Relaxed structures: P21/m TiS3(001) on I-42m Cu2CdSiTe4(110)

6 cells of TiS3(001) on 2 of Cu2CdSiTe4(110), with [1-20] along [1-10]; the film is strained by +3.1% and −2.9% in the plane and −0.1% along its normal. The learned potential PET-MAD placed the film on the substrate, for up to three pairs of terminations. DFT then relaxed up to 6 Å on each side of the interface, with the rest of the substrate held and the rest of the film rigid, and the same atoms of each slab alone.

The interface (12 Cd, 24 Cu, 108 S, 12 Si, 48 Te and 36 Ti atoms), relaxed in r2SCAN+rVV10:
240
Lattice="5.1213 6.9759 0 -9.5022 6.9759 0 0 0 64.8" pbc="T T F"
Te -0.789 0.989 6.704
Te -2.98 7.965 6.704
Cu -5.198 7.498 7.519
Cu 2.113 7.498 7.519
Te -1.841 4.468 8.647
Te -4.031 11.444 8.647
Si -2.203 6.983 8.819
Si 5.109 6.983 8.819
Te -7.032 7.687 9.1
Te 0.279 7.687 9.1
Cd -4.21 3.408 9.521
Cd -6.401 10.384 9.521
Te -1.193 0.952 10.903
Te -3.383 7.928 10.903
Cu -1.245 3.551 10.974
Cu -3.436 10.527 10.974
Cu -5.723 6.955 11.186
Cu 1.588 6.955 11.186
Te 1.244 4.426 11.324
Te -0.946 11.402 11.324
Cd 0 0 13.281
Si -4.751 3.488 13.281
Si 2.561 3.488 13.281
Te -2.293 4.148 13.281
Cd -2.19 6.976 13.281
Te -6.835 7.921 13.281
Te 0.477 7.921 13.281
Te -4.483 11.124 13.281
Te -6.034 4.43 15.268
Te 1.278 4.43 15.268
Cu -1.095 3.488 15.445
Cu -5.846 6.976 15.445
Cu 1.465 6.976 15.445
Cu -3.286 10.464 15.445
Te -1.283 0.942 15.621
Te -3.473 7.918 15.621
Si 0 0 17.608
Cd -4.751 3.488 17.608
Cd 2.561 3.488 17.608
Te -2.084 4.433 17.608
Si -2.19 6.976 17.608
Te -7.044 7.636 17.608
Te 0.268 7.636 17.608
Te -4.274 11.409 17.608
Te -1.283 0.942 19.595
Te -3.473 7.918 19.595
Cu -1.095 3.488 19.772
Cu -5.846 6.976 19.772
Cu 1.465 6.976 19.772
Cu -3.286 10.464 19.772
Te -6.034 4.429 19.948
Te 1.278 4.43 19.948
Cd 0 0 21.935
Si -4.751 3.488 21.935
Si 2.561 3.488 21.935
Te -2.293 4.148 21.935
Cd -2.19 6.976 21.935
Te -6.835 7.921 21.935
Te 0.477 7.921 21.935
Te -4.483 11.124 21.935
Te -6.034 4.429 23.922
Te 1.278 4.43 23.922
Cu -1.095 3.488 24.099
Cu -5.846 6.976 24.099
Cu 1.465 6.976 24.099
Cu -3.286 10.464 24.099
Te -1.283 0.942 24.276
Te -3.473 7.918 24.276
Si 0 0 26.262
Cd -4.751 3.488 26.262
Cd 2.561 3.488 26.262
Te -2.084 4.433 26.262
Si -2.19 6.976 26.262
Te -7.044 7.636 26.262
Te 0.268 7.636 26.262
Te -4.274 11.409 26.262
Te -3.486 7.925 28.255
Te 3.82 7.92 28.258
Cu -3.242 10.49 28.444
Cu -1.08 3.512 28.461
Te -6 4.482 28.496
Te 1.288 4.481 28.494
Cu -5.961 7.063 28.557
Cu 1.342 7.062 28.564
Cd -9.031 6.782 30.093
Cd -1.71 6.8 30.094
Si 2.522 3.524 30.496
Si 0.304 10.505 30.533
Te -4.449 11.073 30.644
Te -2.277 4.126 30.668
Te -6.682 7.986 30.858
Te 0.642 7.992 30.875
Te -5.944 4.823 32.293
Te 1.527 4.812 32.325
Cu -0.78 3.853 32.669
Cu -3.041 10.725 32.72
S -0.839 3.14 34.811
S -3.471 10.031 34.799
S -3.729 2.96 35.02
S -3.605 6.443 34.988
S -8.473 6.497 34.986
S 4.113 6.525 34.976
S -0.732 6.584 35.003
S -5.629 6.534 35.113
S 1.292 6.46 35.132
S -5.515 9.987 35.055
S -0.634 10.018 35.147
S 1.171 2.954 35.186
Ti 0.045 1.24 36.506
Ti -4.655 4.746 36.537
Ti 0.184 4.771 36.537
Ti -4.521 8.223 36.508
Ti 0.331 8.252 36.547
Ti -4.419 11.74 36.467
S -2.232 4.754 37.438
S 2.644 4.76 37.446
S -6.984 8.242 37.445
S -2.113 8.247 37.436
S 2.768 8.252 37.437
S -1.99 11.733 37.438
S -4.469 10 38.241
S 0.121 3 38.27
S -4.605 6.513 38.281
S 0.26 6.498 38.295
S 0.398 9.995 38.301
S -4.357 13.466 38.256
Ti -2.294 3.012 39.204
Ti -7.045 6.5 39.204
Ti -2.171 6.5 39.204
Ti 2.704 6.5 39.204
Ti -6.922 9.988 39.204
Ti -2.047 9.988 39.204
S -1.341 1.216 40.68
S -6.092 4.704 40.68
S -1.218 4.704 40.68
S -3.242 4.818 40.692
S 1.632 4.818 40.692
S -5.969 8.191 40.68
S -1.094 8.191 40.68
S -7.993 8.306 40.692
S -3.119 8.306 40.692
S 1.756 8.306 40.692
S -5.845 11.679 40.68
S -2.995 11.794 40.692
S 0.036 2.961 43.746
S -4.715 6.449 43.746
S 0.159 6.449 43.746
S -4.592 9.937 43.746
S 0.282 9.937 43.746
S -4.469 13.425 43.746
S -1.99 3.059 43.772
S -6.741 6.547 43.772
S -1.866 6.547 43.772
S 3.008 6.547 43.772
S -6.617 10.035 43.772
S -1.743 10.035 43.772
Ti -1.032 1.267 45.24
Ti -5.783 4.755 45.24
Ti -0.909 4.755 45.24
Ti -5.66 8.243 45.24
Ti -0.785 8.243 45.24
Ti -5.536 11.731 45.24
S -3.347 4.757 46.173
S 1.528 4.757 46.173
S -8.098 8.245 46.173
S -3.223 8.245 46.173
S 1.651 8.245 46.173
S -3.1 11.733 46.173
S -0.97 3.01 46.998
S -5.721 6.498 46.998
S -0.846 6.498 46.998
S 4.028 6.498 46.998
S -5.598 9.986 46.998
S -0.723 9.986 46.998
Ti -3.405 3.012 47.932
Ti 1.469 3.012 47.932
Ti -8.156 6.5 47.932
Ti -3.282 6.5 47.932
Ti 1.593 6.5 47.932
Ti -3.158 9.988 47.932
S 0.398 1.33 49.42
S -2.329 4.704 49.408
S 2.546 4.704 49.408
S -4.353 4.818 49.42
S 0.521 4.818 49.42
S -7.08 8.191 49.408
S -2.205 8.191 49.408
S 2.669 8.191 49.408
S -4.23 8.306 49.42
S 0.645 8.306 49.42
S -2.082 11.679 49.408
S -4.106 11.794 49.42
S -1.075 2.961 52.474
S -3.1 3.059 52.5
S 1.774 3.059 52.5
S -5.827 6.449 52.474
S -0.952 6.449 52.474
S 3.922 6.449 52.474
S -7.852 6.547 52.5
S -2.977 6.547 52.5
S 1.897 6.547 52.5
S -5.703 9.937 52.474
S -0.829 9.937 52.474
S -2.854 10.035 52.5
Ti -2.02 4.755 53.968
Ti 2.855 4.755 53.968
Ti -6.771 8.243 53.968
Ti -1.896 8.243 53.968
Ti 2.978 8.243 53.968
Ti -1.773 11.731 53.968
S 0.296 1.266 54.898
S -4.455 4.754 54.898
S 0.419 4.754 54.898
S -4.332 8.242 54.898
S 0.543 8.242 54.898
S -4.209 11.73 54.898
S -2.08 3.01 55.711
S -6.831 6.498 55.711
S -1.957 6.498 55.711
S 2.918 6.498 55.711
S -6.708 9.986 55.711
S -1.833 9.986 55.711
Ti 0.358 3.011 56.646
Ti -4.393 6.499 56.646
Ti 0.481 6.499 56.646
Ti -4.27 9.987 56.646
Ti 0.605 9.987 56.646
Ti -4.146 13.475 56.646
S -0.72 1.313 58.117
S -3.448 4.706 58.125
S 1.427 4.706 58.125
S -5.472 4.801 58.117
S -0.597 4.801 58.117
S -8.199 8.194 58.125
S -3.324 8.194 58.125
S 1.55 8.194 58.125
S -5.348 8.289 58.117
S -0.474 8.289 58.117
S -3.201 11.682 58.125
S -5.225 11.777 58.117

The strained slab of P21/m TiS3(001) alone (108 S and 36 Ti atoms), relaxed in r2SCAN+rVV10:
144
Lattice="5.1213 6.9759 0 -9.5022 6.9759 0 0 0 38.4" pbc="T T F"
S -3.719 2.953 7.643
S 1.156 2.953 7.643
S -8.47 6.441 7.643
S -3.596 6.441 7.643
S 1.279 6.441 7.643
S -3.472 9.929 7.643
S -0.872 3.07 7.65
S -5.623 6.558 7.651
S -0.748 6.558 7.65
S 4.126 6.558 7.651
S -5.5 10.046 7.651
S -0.625 10.046 7.65
Ti 0.083 1.268 9.13
Ti -4.668 4.755 9.13
Ti 0.207 4.755 9.13
Ti -4.545 8.243 9.13
Ti 0.33 8.243 9.13
Ti -4.421 11.731 9.13
S -2.231 4.755 10.06
S 2.643 4.755 10.06
S -6.982 8.243 10.06
S -2.108 8.243 10.06
S 2.767 8.243 10.06
S -1.985 11.731 10.06
S 0.145 3.012 10.889
S -4.606 6.499 10.889
S 0.269 6.499 10.889
S -4.482 9.987 10.889
S 0.392 9.987 10.889
S -4.359 13.475 10.889
Ti -2.292 3.01 11.819
Ti -7.043 6.498 11.819
Ti -2.169 6.498 11.819
Ti 2.705 6.498 11.819
Ti -6.92 9.986 11.819
Ti -2.046 9.986 11.819
S -1.339 1.214 13.295
S -6.09 4.702 13.295
S -1.216 4.702 13.295
S -3.24 4.816 13.307
S 1.634 4.816 13.307
S -5.967 8.189 13.295
S -1.092 8.189 13.295
S -7.992 8.304 13.307
S -3.117 8.304 13.307
S 1.757 8.304 13.307
S -5.844 11.677 13.295
S -2.994 11.792 13.307
S 0.037 2.959 16.361
S -1.988 3.057 16.387
S -4.714 6.447 16.361
S 0.161 6.447 16.361
S -6.739 6.545 16.387
S -1.864 6.545 16.387
S 3.01 6.545 16.387
S -4.59 9.935 16.361
S 0.284 9.935 16.361
S -6.615 10.033 16.387
S -1.741 10.033 16.387
S -4.467 13.423 16.361
Ti -1.03 1.265 17.855
Ti -5.781 4.753 17.855
Ti -0.907 4.753 17.855
Ti -5.658 8.241 17.855
Ti -0.783 8.241 17.855
Ti -5.534 11.729 17.855
S -3.345 4.755 18.788
S 1.53 4.755 18.788
S -8.096 8.243 18.788
S -3.221 8.243 18.788
S 1.653 8.243 18.788
S -3.098 11.731 18.788
S -0.968 3.008 19.613
S -5.719 6.496 19.613
S -0.845 6.496 19.613
S 4.03 6.496 19.613
S -5.596 9.984 19.613
S -0.721 9.984 19.613
Ti -3.403 3.01 20.548
Ti 1.471 3.01 20.548
Ti -8.155 6.498 20.548
Ti -3.28 6.498 20.548
Ti 1.594 6.498 20.548
Ti -3.157 9.986 20.548
S 0.4 1.328 22.035
S -2.327 4.702 22.023
S 2.548 4.702 22.023
S -4.351 4.816 22.035
S 0.523 4.816 22.035
S -7.078 8.189 22.023
S -2.203 8.189 22.023
S 2.671 8.189 22.023
S -4.228 8.304 22.035
S 0.646 8.304 22.035
S -2.08 11.677 22.023
S -4.105 11.792 22.035
S -1.074 2.959 25.089
S -3.099 3.057 25.116
S 1.776 3.057 25.116
S -5.825 6.447 25.089
S -0.95 6.447 25.089
S 3.924 6.447 25.089
S -7.85 6.545 25.116
S -2.975 6.545 25.116
S 1.899 6.545 25.116
S -5.701 9.935 25.089
S -0.827 9.935 25.089
S -2.852 10.033 25.116
Ti -2.018 4.753 26.583
Ti 2.857 4.753 26.583
Ti -6.769 8.241 26.583
Ti -1.894 8.241 26.583
Ti 2.98 8.241 26.583
Ti -1.771 11.729 26.583
S 0.298 1.264 27.513
S -4.453 4.752 27.513
S 0.421 4.752 27.513
S -4.33 8.24 27.513
S 0.544 8.24 27.513
S -4.207 11.728 27.513
S -2.078 3.008 28.326
S -6.829 6.496 28.326
S -1.955 6.496 28.326
S 2.92 6.496 28.326
S -6.706 9.984 28.326
S -1.831 9.983 28.326
Ti 0.36 3.009 29.261
Ti -4.391 6.497 29.261
Ti 0.483 6.497 29.261
Ti -4.268 9.985 29.261
Ti 0.606 9.985 29.261
Ti -4.145 13.473 29.261
S -0.719 1.311 30.732
S -3.446 4.704 30.741
S 1.428 4.704 30.741
S -5.47 4.799 30.732
S -0.595 4.799 30.732
S -8.197 8.192 30.741
S -3.323 8.192 30.741
S 1.552 8.192 30.741
S -5.346 8.287 30.732
S -0.472 8.287 30.732
S -3.199 11.68 30.741
S -5.223 11.775 30.732
